Relaxed point defects in S3ScIn (P3m1)

Each is one defect in a periodic cell, named by the atoms that it adds and removes. Nearby atoms may have rearranged, and its site needn't be the most stable one. Unless it was free, the lattice is the bulk crystal's, which may come from another functional.

S in place of one Sc atom (In10S31Sc9, charge -3), loosely relaxed in r2SCAN+rVV10:
50
Lattice="9.5941 -3.3235 0 5.7565 3.3235 -9.1827 3.8376 6.647 9.1827" pbc="T T T"
Sc 7.575 2.446 -8.026
Sc 11.596 2.283 -7.902
S 13.384 1.087 -6.367
S 9.513 1.213 -6.425
S 7.668 4.515 -6.402
In 7.754 4.462 -4.055
In 13.46 1.138 -3.997
In 9.609 1.179 -4.041
In 11.521 4.478 -3.982
In 5.794 1.164 -3.944
S 11.529 2.261 -2.867
S 15.395 2.29 -2.944
S 13.479 5.548 -2.893
S 9.58 -1.007 -2.845
S 3.892 2.266 -2.783
S 7.715 2.277 -2.845
S 9.623 5.587 -2.808
S 9.288 9.071 -0.303
S 10.196 -2.378 -0.055
S 11.768 0.195 -0.071
S 7.495 0.119 -0.044
S 3.911 0.027 0.062
S 5.774 3.398 0.095
S 9.608 3.401 0.054
S 13.457 3.406 0.137
S 11.545 6.645 0.108
S 15.34 6.657 0.112
S 7.603 6.619 0.16
Sc 7.687 2.155 1.219
Sc 3.782 2.262 1.248
Sc 11.486 2.188 1.253
Sc 5.706 5.53 1.343
Sc 9.59 5.583 1.293
Sc 13.408 5.609 1.342
Sc 17.137 5.544 1.454
S 9.578 1.045 2.637
S 5.753 1.165 2.803
S 3.793 4.444 2.846
S 7.67 4.44 2.811
S 11.475 4.468 2.813
S 9.57 7.818 2.834
S 15.25 4.405 2.929
In 9.577 1.143 4.978
In 7.712 4.453 5.2
In 11.529 4.497 5.205
In 3.843 4.472 5.251
In 15.379 4.49 5.344
S 11.434 2.242 6.223
S 5.796 5.545 6.349
S 9.606 5.577 6.346

S in place of one Sc atom (In10S31Sc9, charge -2, atomic moments summing to 0.7 μB), loosely relaxed in r2SCAN+rVV10:
50
Lattice="9.5941 -3.3235 0 5.7565 3.3235 -9.1827 3.8376 6.647 9.1827" pbc="T T T"
Sc 11.562 2.266 -7.928
Sc 7.615 2.432 -7.908
S 9.525 1.15 -6.402
S 13.369 1.076 -6.41
S 7.908 4.438 -6.213
In 13.439 1.125 -4.043
In 5.79 1.154 -3.97
In 9.596 1.166 -4.01
In 11.514 4.473 -4.009
In 7.747 4.462 -3.859
S 9.594 -1.066 -2.857
S 11.527 2.255 -2.889
S 15.34 2.285 -2.921
S 13.48 5.548 -2.93
S 7.696 2.216 -2.794
S 3.871 2.254 -2.844
S 9.674 5.612 -2.77
S 9.383 9.475 -0.249
S 7.467 0.098 -0.061
S 11.75 0.118 -0.091
S 3.838 0.011 0.05
S 9.613 3.391 0.029
S 5.777 3.379 0.06
S 13.421 3.378 0.095
S 15.302 6.642 0.078
S 7.642 6.685 0.102
S 11.497 6.712 0.11
S 10.141 -2.091 0.54
Sc 7.701 2.137 1.201
Sc 11.467 2.174 1.244
Sc 3.829 2.236 1.259
Sc 5.719 5.534 1.269
Sc 9.58 5.577 1.278
Sc 13.361 5.591 1.295
Sc 17.089 5.539 1.413
S 9.595 1.015 2.633
S 5.799 1.142 2.775
S 3.819 4.448 2.787
S 7.658 4.439 2.761
S 11.459 4.44 2.792
S 15.233 4.405 2.848
S 9.54 7.818 2.81
In 9.588 1.128 4.982
In 3.85 4.445 5.183
In 7.707 4.448 5.154
In 11.528 4.463 5.192
In 15.38 4.478 5.253
S 11.47 2.209 6.222
S 5.785 5.551 6.291
S 9.6 5.561 6.305

S in place of one In atom (In9S31Sc10, charge +1), loosely relaxed in r2SCAN+rVV10:
50
Lattice="9.5941 -3.3235 0 5.7565 3.3235 -9.1827 3.8376 6.647 9.1827" pbc="T T T"
S 5.773 3.352 -9.11
Sc 7.643 2.097 -7.976
Sc 11.41 2.257 -7.909
S 13.372 1.16 -6.485
S 9.527 1.132 -6.384
S 7.359 4.54 -6.41
S 7.656 4.439 -4.457
In 13.482 1.022 -4.095
In 5.85 1.079 -3.98
In 9.61 1.13 -3.943
In 11.494 4.438 -3.945
S 6.133 5.32 -3.242
S 9.649 -1.12 -2.881
S 3.899 2.198 -2.897
S 7.694 2.23 -2.851
S 11.637 2.171 -2.911
S 13.532 5.436 -2.901
S 9.634 5.526 -2.785
S 7.519 0.097 -0.03
S 9.589 3.33 0.045
S 13.445 3.328 0.04
S 5.758 3.404 0.012
S 11.512 6.6 0.006
S 11.5 -0.015 0.084
S 3.747 0.063 0.105
S 7.667 6.658 0.051
S 15.325 6.683 0.054
Sc 9.403 -0.998 1.096
Sc 3.918 2.315 1.224
Sc 17.236 5.552 1.245
Sc 11.509 2.24 1.261
Sc 7.639 2.28 1.261
Sc 9.565 5.53 1.275
Sc 13.435 5.532 1.279
Sc 5.749 5.587 1.299
S 9.547 1.111 2.711
S 5.697 1.152 2.799
S 3.808 4.432 2.801
S 11.498 4.434 2.78
S 7.659 4.451 2.795
S 15.344 4.466 2.792
S 9.576 7.786 2.774
In 9.705 1.105 5.107
In 3.91 4.344 5.233
In 7.733 4.373 5.215
In 11.577 4.406 5.194
In 15.401 4.388 5.208
S 11.568 2.179 6.3
S 5.82 5.505 6.319
S 9.643 5.502 6.302

S in place of one In atom (In9S31Sc10, charge +2, atomic moments summing to 0.7 μB), loosely relaxed in r2SCAN+rVV10:
50
Lattice="9.5941 -3.3235 0 5.7565 3.3235 -9.1827 3.8376 6.647 9.1827" pbc="T T T"
S 15.354 0.045 -9.12
Sc 7.613 2.072 -8.07
Sc 11.423 2.225 -7.937
S 9.489 1.071 -6.495
S 13.353 1.114 -6.464
S 7.362 4.262 -6.282
S 7.665 4.404 -4.304
In 5.741 1.115 -4.105
In 13.461 1.084 -4.072
In 9.707 1.182 -4.105
In 11.596 4.507 -3.924
S 7.681 2.558 -3.153
S 6.087 5.341 -3.125
S 9.616 -0.99 -2.902
S 3.903 2.24 -2.893
S 11.6 2.228 -2.894
S 13.602 5.498 -2.86
S 9.807 5.613 -2.614
S 11.458 6.524 -0.079
S 7.564 0.074 -0.01
S 13.436 3.25 0.021
S 7.626 6.623 0.037
S 15.314 6.663 0.018
S 11.493 -0.06 0.126
S 3.748 0.054 0.105
S 5.749 3.347 0.051
S 9.557 3.258 0.057
Sc 9.419 -1.023 1.172
Sc 13.439 5.45 1.216
Sc 9.504 5.457 1.25
Sc 17.214 5.528 1.209
Sc 7.617 2.233 1.312
Sc 11.489 2.183 1.282
Sc 3.893 2.28 1.271
Sc 5.734 5.535 1.318
S 11.489 4.422 2.738
S 9.558 7.724 2.683
S 5.663 1.089 2.839
S 9.545 1.069 2.765
S 7.64 4.42 2.825
S 15.329 4.445 2.779
S 3.786 4.393 2.853
In 9.768 1.15 5.147
In 11.59 4.465 5.146
In 7.769 4.438 5.248
In 15.374 4.47 5.201
In 3.956 4.403 5.276
S 11.618 2.26 6.317
S 5.853 5.594 6.332
S 9.694 5.616 6.293

Sc in place of one S atom (In10S29Sc11, charge +1), relaxed in r2SCAN+rVV10:
50
Lattice="9.5941 -3.3235 0 5.7565 3.3235 -9.1827 3.8376 6.647 9.1827" pbc="T T T"
Sc 11.543 2.264 -8.061
Sc 7.78 2.293 -7.741
S 9.693 1.175 -6.543
S 7.713 4.569 -6.478
S 13.424 1.222 -6.44
In 9.362 0.901 -4.107
In 11.519 4.429 -4.126
In 13.353 1.128 -3.986
In 7.621 4.503 -4.049
In 5.653 1.175 -3.869
S 9.604 5.816 -3.225
S 11.307 2.196 -3.063
S 3.683 2.264 -2.989
S 15.328 2.349 -2.986
S 13.439 5.552 -2.996
S 7.658 2.346 -2.926
In 10.775 -1.786 -2.111
Sc 9.681 7.8 -1.265
S 13.419 3.432 -0.162
S 3.768 0.002 -0.076
S 11.436 0.01 -0.078
S 5.813 3.416 -0.093
S 7.761 0.059 -0.045
S 9.571 3.52 -0.017
S 11.439 6.741 0.035
S 15.436 6.667 -0.017
S 7.815 6.77 -0.024
S 9.623 9.917 0.059
Sc 3.904 2.24 1.042
Sc 11.488 2.378 1.066
Sc 5.709 5.674 1.12
Sc 7.674 2.319 1.168
Sc 13.577 5.512 1.253
Sc 9.559 -0.954 1.355
Sc 9.628 5.54 1.472
Sc 17.12 5.566 1.486
S 3.786 4.474 2.384
S 5.751 1.179 2.627
S 9.636 1.246 2.698
S 11.591 4.447 2.741
S 15.304 4.387 2.719
S 7.589 4.5 2.727
S 9.624 7.834 2.854
In 3.991 4.744 4.683
In 9.709 1.259 5.138
In 7.757 4.495 5.164
In 11.995 5.002 5.189
S 11.751 2.451 6.041
S 5.736 5.533 6.173
S 9.707 5.533 6.244

Sc in place of one S atom (In10S29Sc11, charge +3), relaxed in r2SCAN+rVV10:
50
Lattice="9.5941 -3.3235 0 5.7565 3.3235 -9.1827 3.8376 6.647 9.1827" pbc="T T T"
Sc 7.638 2.191 -8.038
Sc 11.477 2.293 -8.029
S 13.446 1.195 -6.58
S 7.573 4.441 -6.6
S 9.574 1.197 -6.451
In 13.585 1.211 -4.191
In 7.533 4.519 -4.21
In 5.789 1.079 -4.084
In 15.317 4.112 -4.148
In 11.437 4.413 -4.093
In 9.61 1.113 -4.02
S 11.621 2.195 -2.985
S 7.651 2.332 -3.003
S 13.455 5.337 -2.958
S 9.542 -1.1 -2.873
S 3.984 2.369 -2.939
S 9.474 5.475 -2.941
Sc 5.769 5.577 -1.18
S 3.793 0.058 -0.056
S 7.619 0.098 -0.102
S 11.557 0.051 -0.086
S 9.644 3.313 0.014
S 11.544 6.572 0
S 15.337 6.664 0.013
S 13.616 3.269 0.125
S 5.76 3.53 0.08
S 7.559 6.541 0.105
Sc 9.561 -1.1 0.988
Sc 3.749 2.201 1.21
Sc 7.738 2.196 1.225
Sc 17.259 5.63 1.235
Sc 11.49 2.156 1.251
Sc 9.708 5.463 1.301
Sc 13.469 5.659 1.328
Sc 5.773 5.555 1.877
S 9.593 1.03 2.636
S 5.729 1.164 2.669
S 9.567 7.749 2.674
S 11.581 4.386 2.759
S 3.751 4.368 2.853
S 7.783 4.36 2.866
S 15.381 4.56 2.896
In 11.495 4.35 5.19
In 7.737 4.331 5.308
In 3.826 4.436 5.299
In 15.406 4.508 5.351
S 11.355 2.074 6.252
S 5.797 5.525 6.312
S 9.633 5.55 6.303
S 13.384 3.258 9.073

Sc in place of one S atom (In10S29Sc11, charge +5), relaxed in r2SCAN+rVV10:
50
Lattice="9.5941 -3.3235 0 5.7565 3.3235 -9.1827 3.8376 6.647 9.1827" pbc="T T T"
Sc 11.591 2.275 -7.939
Sc 7.983 2.185 -7.515
S 7.617 4.521 -6.541
S 13.517 1.206 -6.392
S 9.774 1.055 -6.276
In 7.599 4.391 -4.115
In 11.681 4.397 -4.15
In 15.388 4.444 -3.954
In 5.785 1.127 -3.902
In 13.447 1.123 -3.93
In 9.632 1.141 -3.818
S 9.632 5.646 -3.273
S 15.414 2.237 -2.882
S 13.457 5.564 -2.872
S 3.836 2.221 -2.831
S 7.695 2.291 -2.84
S 11.566 2.308 -2.844
S 9.572 -1.099 -2.741
Sc 9.604 7.33 -1.398
S 11.394 0.063 -0.062
S 5.735 3.374 -0.142
S 13.439 3.476 -0.101
S 3.763 -0.13 0.035
S 7.721 0.074 0.025
S 9.511 3.584 -0.003
S 15.455 6.615 0.136
S 11.411 6.795 0.124
S 7.771 6.876 0.102
Sc 3.787 2.205 1.015
Sc 11.45 2.374 1.027
Sc 5.648 5.521 1.082
Sc 7.598 2.341 1.176
Sc 13.476 5.529 1.272
Sc 9.579 -0.676 1.456
Sc 9.545 5.524 1.546
Sc 16.989 5.544 1.713
S 3.719 4.446 2.374
S 5.697 1.198 2.648
S 9.591 1.41 2.796
S 7.494 4.516 2.754
S 11.548 4.461 2.766
S 9.597 7.897 2.835
S 15.187 4.305 2.868
In 3.919 4.564 4.669
In 7.727 4.42 5.173
In 11.557 4.52 5.196
In 15.319 4.494 5.319
S 11.717 2.174 6.186
S 5.654 5.464 6.233
S 9.603 5.526 6.323

Sc in place of one S atom (In10S29Sc11, charge -1), loosely relaxed in r2SCAN+rVV10:
50
Lattice="9.5941 -3.3235 0 5.7565 3.3235 -9.1827 3.8376 6.647 9.1827" pbc="T T T"
Sc 11.539 2.369 -7.965
Sc 7.841 2.398 -7.707
S 9.701 1.222 -6.42
S 13.468 1.296 -6.437
S 7.7 4.669 -6.391
In 11.535 4.432 -4.085
In 13.208 1.002 -4.014
In 9.239 0.899 -3.938
In 5.611 1.086 -3.914
In 7.528 4.504 -3.941
S 13.615 5.396 -3.113
S 3.55 2.08 -3.015
S 11.264 2.186 -3.044
S 9.588 5.607 -2.989
S 15.094 2.133 -2.906
S 7.478 2.337 -2.858
Sc 9.741 8.032 -1.338
S 7.696 0.092 -0.093
S 11.499 0.11 -0.102
S 5.753 3.468 -0.094
S 13.461 3.523 -0.112
S 7.89 6.874 -0.071
S 3.831 0.106 0.021
S 9.642 3.575 -0.049
S 15.421 6.781 0.028
S 11.512 6.863 0.036
S 0.144 0.076 0.101
Sc 3.859 2.388 1.14
Sc 7.708 2.378 1.075
Sc 11.538 2.362 1.103
Sc 5.779 5.709 1.063
Sc 9.616 -0.846 1.226
Sc 13.55 5.631 1.261
Sc 9.703 5.611 1.406
Sc 17.248 5.731 1.375
S 9.526 1.317 2.546
S 3.905 4.631 2.49
S 15.455 4.48 2.626
S 7.669 4.569 2.627
S 5.775 1.298 2.669
S 11.62 4.53 2.774
S 9.637 7.899 2.829
In 3.071 4.294 4.735
In 9.906 0.951 5.019
In 7.792 4.318 5.063
In 14.906 4.26 5.153
In 12.15 4.917 5.269
S 5.594 5.138 5.84
S 9.665 5.465 6.141
S 11.818 2.702 6.492

Sc in place of one S atom (In10S29Sc11, charge -3), loosely relaxed in r2SCAN+rVV10:
50
Lattice="9.5941 -3.3235 0 5.7565 3.3235 -9.1827 3.8376 6.647 9.1827" pbc="T T T"
Sc 11.538 2.174 -8.086
Sc 7.988 2.059 -7.205
S 13.555 1.033 -6.874
S 7.496 4.516 -6.568
S 9.928 0.996 -6.311
In 13.306 1.109 -4.416
In 5.675 1.053 -4.12
In 11.36 4.41 -4.12
In 7.559 4.597 -4.091
In 9.424 0.498 -3.682
S 7.62 2.317 -3.278
S 11.425 2.14 -3.161
S 15.117 2.258 -3.163
S 9.513 5.746 -3.178
S 3.846 2.318 -3.136
S 13.417 5.404 -3.075
S 18.286 5.36 -1.285
S 10.144 -1.922 -1.217
S 7.537 0.138 -0.175
S 15.202 6.671 -0.172
S 9.562 3.383 -0.068
S 11.687 0.349 0.024
S 5.617 3.325 0.003
S 13.355 3.401 -0.032
S 7.508 6.263 -0.016
S 11.487 6.941 0.134
S 3.568 -0.036 0.166
Sc 9.625 -0.78 0.935
Sc 17.032 5.298 0.905
Sc 7.604 2.309 1.133
Sc 9.545 5.492 1.246
Sc 3.748 2.413 1.328
Sc 5.566 5.535 1.29
Sc 13.414 5.497 1.27
Sc 11.465 2.433 1.35
S 5.707 1.087 2.63
S 9.441 1.178 2.606
S 15.366 4.43 2.56
S 9.479 7.835 2.596
S 7.627 4.444 2.692
S 11.461 4.614 2.743
S 3.684 4.514 2.852
In 9.846 1.235 5.094
In 7.759 4.299 5.095
In 14.996 4.783 5.149
In 12.635 1.648 5.323
S 5.687 5.532 5.636
In 12.038 4.543 5.879
S 9.467 5.562 6.251
Sc 5.313 5.798 8.046

Sc in place of one S atom (In10S29Sc11, charge +2, atomic moments summing to 0.7 μB), relaxed in r2SCAN+rVV10:
50
Lattice="9.5941 -3.3235 0 5.7565 3.3235 -9.1827 3.8376 6.647 9.1827" pbc="T T T"
Sc 11.54 2.258 -8.037
Sc 7.778 2.294 -7.724
S 9.673 1.152 -6.492
S 7.705 4.568 -6.469
S 13.416 1.203 -6.436
In 11.516 4.433 -4.104
In 9.451 0.824 -4.039
In 13.364 1.157 -3.985
In 7.634 4.466 -4.038
In 5.661 1.164 -3.926
S 9.601 5.83 -3.224
S 11.334 2.197 -3.02
S 7.681 2.271 -2.953
S 15.349 2.35 -2.984
S 13.427 5.584 -2.991
S 3.781 2.312 -2.902
In 11.069 -1.849 -1.939
Sc 9.683 7.804 -1.282
S 13.402 3.443 -0.178
S 3.754 0.004 -0.076
S 11.436 -0.029 -0.09
S 5.805 3.406 -0.094
S 7.805 6.793 -0.053
S 0.059 0.009 -0.014
S 7.744 0.048 -0.036
S 9.552 3.527 -0.037
S 15.413 6.687 -0.026
S 11.431 6.758 0.032
Sc 11.473 2.415 1.048
Sc 3.928 2.225 1.081
Sc 5.697 5.672 1.094
Sc 7.669 2.316 1.166
Sc 13.561 5.521 1.247
Sc 9.53 -0.956 1.37
Sc 9.596 5.552 1.447
Sc 17.076 5.566 1.464
S 3.767 4.488 2.358
S 5.756 1.168 2.648
S 9.636 1.256 2.688
S 15.291 4.389 2.704
S 7.567 4.508 2.709
S 11.565 4.465 2.724
S 9.583 7.857 2.81
In 3.949 4.736 4.661
In 9.676 1.262 5.129
In 7.746 4.516 5.137
In 11.948 4.921 5.181
S 11.732 2.446 6.047
S 5.704 5.588 6.141
S 9.695 5.547 6.228

Sc in place of one S atom (In10S29Sc11, charge +4, atomic moments summing to 0.5 μB), loosely relaxed in r2SCAN+rVV10:
50
Lattice="9.5941 -3.3235 0 5.7565 3.3235 -9.1827 3.8376 6.647 9.1827" pbc="T T T"
Sc 11.563 2.259 -7.946
Sc 7.87 2.192 -7.616
S 7.629 4.511 -6.503
S 13.506 1.18 -6.424
S 9.714 1.067 -6.34
In 7.637 4.444 -4.068
In 11.596 4.455 -4.096
In 13.442 1.139 -3.975
In 5.767 1.141 -3.904
In 9.613 1.157 -3.889
In 15.356 4.449 -3.944
S 9.612 5.707 -3.098
S 3.814 2.246 -2.85
S 15.386 2.242 -2.876
S 7.695 2.296 -2.855
S 11.548 2.304 -2.88
S 13.435 5.576 -2.859
S 9.579 -1.076 -2.793
Sc 9.619 7.645 -1.223
S 5.744 3.355 -0.11
S 13.453 3.438 -0.081
S 3.762 -0.106 0.022
S 11.411 0.044 -0.047
S 7.715 0.057 0.036
S 9.528 3.5 0.014
S 15.456 6.63 0.085
S 11.439 6.722 0.104
S 7.762 6.761 0.07
Sc 3.795 2.196 1.05
Sc 11.473 2.336 1.065
Sc 5.676 5.515 1.114
Sc 7.605 2.31 1.204
Sc 13.511 5.531 1.257
Sc 9.587 -0.748 1.432
Sc 9.567 5.483 1.503
Sc 17.121 5.541 1.556
S 3.751 4.434 2.431
S 5.692 1.181 2.683
S 9.595 1.34 2.802
S 15.278 4.34 2.806
S 11.571 4.448 2.761
S 7.533 4.491 2.77
S 9.598 7.836 2.842
In 3.877 4.526 4.74
In 7.719 4.436 5.189
In 11.543 4.53 5.185
In 15.319 4.521 5.244
S 11.672 2.21 6.197
S 5.656 5.515 6.208
S 9.601 5.537 6.334

Sc in place of one S atom (In10S29Sc11, charge -2, atomic moments summing to 0.6 μB), loosely relaxed in r2SCAN+rVV10:
50
Lattice="9.5941 -3.3235 0 5.7565 3.3235 -9.1827 3.8376 6.647 9.1827" pbc="T T T"
Sc 11.542 2.345 -7.946
Sc 7.832 2.368 -7.742
S 9.698 1.195 -6.41
S 13.478 1.25 -6.444
S 7.706 4.644 -6.391
In 11.529 4.463 -4.06
In 13.206 1.013 -4.011
In 9.253 0.895 -3.911
In 5.631 1.114 -3.941
In 7.537 4.553 -3.941
S 13.631 5.434 -3.104
S 3.576 2.082 -3.016
S 11.265 2.196 -3.04
S 9.575 5.67 -2.982
S 15.097 2.167 -2.911
S 7.485 2.373 -2.878
Sc 9.751 7.997 -1.339
S 7.692 0.068 -0.089
S 11.502 0.095 -0.095
S 5.75 3.461 -0.079
S 9.63 3.535 -0.06
S 13.467 3.502 -0.109
S 7.882 6.832 -0.084
S 3.848 0.095 0.024
S 11.523 6.826 0.025
S 15.397 6.776 0.013
S 0.145 0.067 0.104
Sc 7.702 2.344 1.077
Sc 11.535 2.351 1.103
Sc 5.78 5.708 1.076
Sc 9.619 -0.902 1.223
Sc 3.859 2.367 1.151
Sc 13.537 5.63 1.266
Sc 17.258 5.714 1.321
Sc 9.703 5.59 1.389
S 9.526 1.284 2.543
S 3.899 4.615 2.508
S 7.672 4.549 2.626
S 15.457 4.479 2.621
S 5.781 1.276 2.671
S 11.602 4.506 2.756
S 9.635 7.873 2.802
In 3.069 4.389 4.776
In 9.911 0.998 5.026
In 14.901 4.317 5.149
In 7.776 4.351 5.063
In 12.122 4.93 5.255
S 5.59 5.184 5.838
S 9.651 5.496 6.135
S 11.828 2.779 6.551

Sc in place of one S atom (In10S29Sc11, charge -4, atomic moments summing to 0.6 μB), loosely relaxed in r2SCAN+rVV10:
50
Lattice="9.5941 -3.3235 0 5.7565 3.3235 -9.1827 3.8376 6.647 9.1827" pbc="T T T"
Sc 11.477 2.173 -8.062
Sc 7.9 2.071 -7.302
S 13.535 1.031 -6.858
S 7.491 4.533 -6.556
S 9.889 1.002 -6.333
In 13.31 1.093 -4.402
In 5.697 1.041 -4.107
In 11.348 4.423 -4.086
In 7.57 4.598 -4.089
In 9.428 0.505 -3.755
S 11.416 2.127 -3.167
S 15.122 2.248 -3.152
S 7.621 2.323 -3.246
S 9.505 5.775 -3.165
S 3.854 2.301 -3.127
S 13.427 5.409 -3.079
S 10.081 -1.827 -1.263
S 18.242 5.38 -1.282
S 15.202 6.671 -0.161
S 7.516 0.129 -0.14
S 9.564 3.353 -0.081
S 11.704 0.331 0.047
S 5.63 3.31 0.017
S 13.366 3.395 -0.045
S 7.528 6.248 -0.02
S 3.628 0.013 0.115
S 11.493 6.869 0.063
Sc 9.621 -0.815 0.948
Sc 17.064 5.3 0.904
Sc 7.619 2.286 1.149
Sc 9.585 5.483 1.22
Sc 3.759 2.386 1.344
Sc 11.479 2.429 1.342
Sc 5.579 5.531 1.276
Sc 13.389 5.521 1.255
S 15.368 4.413 2.533
S 9.458 1.167 2.606
S 9.441 7.795 2.61
S 5.711 1.086 2.666
S 7.64 4.432 2.681
S 11.463 4.59 2.744
S 3.701 4.52 2.864
In 9.867 1.23 5.103
In 7.739 4.313 5.088
In 15.015 4.754 5.11
In 12.653 1.729 5.327
S 5.709 5.524 5.73
In 12.075 4.586 5.84
S 9.491 5.53 6.236
Sc 5.259 5.887 8.174

In in place of one S atom (In11S29Sc10, charge +1), loosely relaxed in r2SCAN+rVV10:
50
Lattice="9.5941 -3.3235 0 5.7565 3.3235 -9.1827 3.8376 6.647 9.1827" pbc="T T T"
Sc 11.52 2.254 -8.032
Sc 7.666 2.22 -7.935
S 13.405 1.119 -6.597
S 9.614 1.102 -6.502
S 7.582 4.456 -6.305
In 13.524 1.586 -4.206
In 14.962 4.077 -4.198
In 9.559 1.044 -4.089
In 5.723 1.168 -4.091
In 11.415 4.447 -4.034
In 7.564 4.473 -3.821
S 3.93 2.556 -3.089
S 9.486 -1.176 -2.969
S 11.424 2.206 -2.967
S 7.676 2.142 -2.944
S 13.344 5.528 -2.908
S 9.588 5.599 -2.88
In 6.095 5.308 -1.475
S 7.677 0.041 -0.074
S 13.703 3.202 -0.072
S 15.378 6.665 -0.071
S 11.578 -0.045 -0.027
S 3.797 0.06 0.027
S 9.654 3.326 -0.045
S 11.561 6.643 0.003
S 5.767 3.376 0.144
S 7.67 6.561 0.094
Sc 9.575 -1.104 1.146
Sc 11.563 2.154 1.135
Sc 7.788 2.173 1.214
Sc 13.516 5.584 1.175
Sc 17.285 5.614 1.183
Sc 3.755 2.17 1.345
Sc 9.735 5.47 1.255
Sc 5.821 5.522 1.652
S 9.672 1.123 2.602
S 5.804 1.117 2.723
S 11.631 4.366 2.668
S 9.575 7.725 2.673
S 3.809 4.422 2.806
S 7.8 4.376 2.82
S 15.39 4.513 2.781
In 11.396 4.307 5.1
In 7.626 4.422 5.244
In 3.742 4.494 5.238
In 15.405 4.594 5.223
S 11.194 2.024 6.108
S 5.718 5.643 6.243
S 9.573 5.585 6.216
S 3.864 6.625 9.141

In in place of one S atom (In11S29Sc10, charge +3), relaxed in r2SCAN+rVV10:
50
Lattice="9.5941 -3.3235 0 5.7565 3.3235 -9.1827 3.8376 6.647 9.1827" pbc="T T T"
Sc 11.601 2.229 -7.927
Sc 7.978 2.063 -7.596
S 13.51 1.073 -6.435
S 7.645 4.404 -6.428
S 9.799 0.974 -6.311
In 5.755 1.103 -4.03
In 13.441 1.096 -4.001
In 7.683 4.409 -3.994
In 11.516 4.422 -4.015
In 9.607 1.133 -3.871
In 15.308 4.425 -3.851
S 9.557 -1.201 -2.932
S 3.822 2.187 -2.914
S 7.646 2.197 -2.864
S 11.556 2.217 -2.854
S 15.364 2.183 -2.863
S 9.591 5.558 -2.929
S 13.385 5.583 -2.841
S 5.74 3.266 -0.053
S 13.432 3.333 -0.091
S 11.419 -0.078 0.049
S 9.562 3.364 -0.02
S 15.469 6.638 0.046
S 7.681 6.77 0.006
S 11.509 6.797 0.036
S 3.806 -0.085 0.08
S 7.794 -0.026 0.087
Sc 11.51 2.261 1.132
Sc 5.729 5.476 1.114
Sc 13.415 5.523 1.113
Sc 3.828 2.181 1.215
Sc 7.648 2.28 1.234
Sc 9.574 5.574 1.188
Sc 17.018 5.387 1.517
Sc 9.616 -0.781 1.591
S 3.808 4.43 2.624
S 11.51 4.467 2.615
S 15.164 4.298 2.735
S 7.632 4.491 2.718
S 9.597 7.81 2.722
S 5.758 1.117 2.751
S 9.609 1.332 2.886
In 3.848 4.371 5.009
In 11.466 4.452 4.999
In 7.685 4.416 5.136
In 15.372 4.429 5.13
S 11.603 2.266 6.2
S 5.69 5.536 6.242
S 9.606 5.524 6.238
In 13.362 3.327 8.32

In in place of one S atom (In11S29Sc10, charge +5), relaxed in r2SCAN+rVV10:
50
Lattice="9.5941 -3.3235 0 5.7565 3.3235 -9.1827 3.8376 6.647 9.1827" pbc="T T T"
Sc 11.644 2.4 -7.881
Sc 8.056 2.133 -7.64
S 7.645 4.495 -6.563
S 13.596 1.201 -6.468
S 9.842 1.132 -6.214
In 7.832 4.425 -4.13
In 11.586 4.4 -4.061
In 5.851 1.141 -3.965
In 13.493 1.113 -4.015
In 9.691 1.096 -3.736
S 15.486 2.344 -3.086
S 13.659 5.502 -3.087
S 7.732 2.304 -2.868
S 9.693 5.544 -2.946
S 3.955 2.268 -2.841
S 11.67 2.266 -2.83
S 9.588 -1.168 -2.734
In 15.482 4.576 -1.207
S 11.557 0.029 -0.114
S 7.715 0.055 -0.077
S 5.739 3.49 -0.062
S 9.672 3.496 -0.117
S 13.616 3.473 0.036
S 3.905 -0.029 0.06
S 11.679 6.739 0.136
S 15.49 6.616 0.219
S 7.689 6.836 0.163
Sc 11.553 2.287 1.016
Sc 7.673 2.371 1.018
Sc 9.647 -0.799 1.221
Sc 3.873 2.256 1.169
Sc 9.74 5.576 1.263
Sc 5.773 5.456 1.43
Sc 13.419 5.6 1.499
Sc 17.091 5.44 1.815
S 9.617 1.345 2.43
S 5.853 1.249 2.704
S 11.518 4.384 2.743
S 3.752 4.45 2.685
S 7.776 4.461 2.723
S 9.7 7.841 2.769
S 15.246 4.34 3.023
In 9.709 1.089 4.738
In 3.986 4.398 5.09
In 7.769 4.515 5.151
In 11.56 4.498 5.166
In 15.418 4.407 5.477
S 11.512 2.161 6.111
S 9.662 5.566 6.313
S 5.815 5.433 6.384

In in place of one S atom (In11S29Sc10, charge -1), relaxed in r2SCAN+rVV10:
50
Lattice="9.5941 -3.3235 0 5.7565 3.3235 -9.1827 3.8376 6.647 9.1827" pbc="T T T"
Sc 7.662 2.205 -7.987
Sc 11.542 2.197 -7.955
S 9.569 1.085 -6.477
S 13.422 1.068 -6.505
S 7.611 4.342 -6.457
In 15.4 3.866 -4.18
In 9.466 1.198 -4.062
In 5.705 1.264 -4.106
In 13.537 1.611 -4.013
In 11.586 4.439 -3.979
In 7.586 4.926 -3.966
S 7.592 2.455 -3.084
S 9.501 -1.052 -2.961
S 3.851 2.474 -3.045
S 13.617 5.429 -2.99
S 11.334 2.232 -2.891
S 9.768 5.61 -2.841
In 5.722 5.105 -1.547
S 9.566 9.916 -0.055
S 3.846 -0.004 0.015
S 7.653 0.003 -0.038
S 11.568 -0.044 -0.017
S 9.589 3.31 -0.003
S 11.515 6.597 0.005
S 15.327 6.631 -0.011
S 13.563 3.226 0.088
S 7.539 6.52 0.089
S 5.738 3.302 0.263
Sc 9.575 -1.149 1.17
Sc 11.49 2.141 1.2
Sc 9.611 5.477 1.236
Sc 13.436 5.554 1.236
Sc 17.245 5.574 1.214
Sc 3.725 2.107 1.347
Sc 7.741 2.132 1.278
Sc 5.746 5.501 1.663
S 9.614 1.1 2.597
S 11.527 4.386 2.704
S 9.557 7.714 2.664
S 5.767 1.061 2.773
S 15.333 4.48 2.818
S 3.748 4.378 2.881
S 7.741 4.379 2.863
In 11.458 4.386 5.131
In 15.368 4.579 5.247
In 7.735 4.383 5.299
In 3.827 4.508 5.326
S 11.365 2.185 6.212
S 9.63 5.675 6.218
S 5.817 5.637 6.278
